CoMoCu (P4/nmm)

CoMoCu was derived from TiMoCu (P4/nmm; itself a constructed crystal) by replacing Ti by Co.

How was it computed?
Our DFT code relaxed the cell in r2SCAN, with our DFT code's soft PAW datasets, plane waves to 500 eV, Gaussian smearing of 0.1 eV. A copy was also relaxed with the hybrid HSE06 (our DFT code), PBEsol (our DFT code) and the machine-learned potential PET-OMat-S.

Computing times, on virtual CPUs of a shared AMD EPYC server
Method | k-points | One run
r2SCAN (our DFT code) | 12×12×4 | 44 s on 1 CPU
PBEsol (our DFT code) | 12×12×4 | 32 s on 1 CPU
TM (VASP) | 12×12×4 | not given
r2SCAN (our DFT code, second run) | 12×12×4 | 25 s on 1 CPU
HSE06 (our DFT code) | 10×10×3 | 36 s on 4 CPUs
PET-OMat-S | n/a | under 1 s on 1 CPU
One run is the wall time to compute the 6-atom cell from scratch, at fixed geometry with those k-points, plus any analysis of its bands, orbitals and charges, which differs between methods.

The properties listed below are for a state with no moment on Co. HSE06 tends to make a metal's bands too wide and its moments too large, so a GGA is often nearer to measurement. The density of states is a broadened average over interpolated bands, and can be 20% or more from the value at the Fermi level itself.

Where are the atoms?
The crystal is tetragonal, P4/nmm (No. 129, origin choice 1), with a = 3.032 Å, c = 8.201 Å. Its sites are Co 2c (1/2, 0, 0.248); Cu 2c (0, 1/2, 0.074); Mo 2c (0, 1/2, 0.396).

What does the calculation predict?
Property | Method and value
Formation energy (eV/atom) | r2SCAN gives 0.268, HSE06 gives 0.485, PBEsol gives 0.153, PET-OMat-S gives 0.159
Volume per atom (Å³) | r2SCAN gives 12.56, HSE06 gives 12.57, PBEsol gives 12.39, PET-OMat-S gives 12.85
Bulk modulus (GPa) | PET-OMat-S gives 189
Density of states at E_F (states/eV per atom) | r2SCAN gives 0.70, HSE06 gives 0.32, PBEsol gives 0.78
Highest phonon at Γ (cm⁻¹) | r2SCAN gives 265, PBEsol gives 266, PET-OMat-S gives 225

It has no band gap in r2SCAN, and the states at the Fermi level are mainly Co d and Mo d. It has none in HSE06 either.

What is known of its stability?
At 0 K, r2SCAN finds no imaginary vibration at the zone centre, though PBEsol finds almost no stiffness against one strain. In r2SCAN it is unstable against its elements.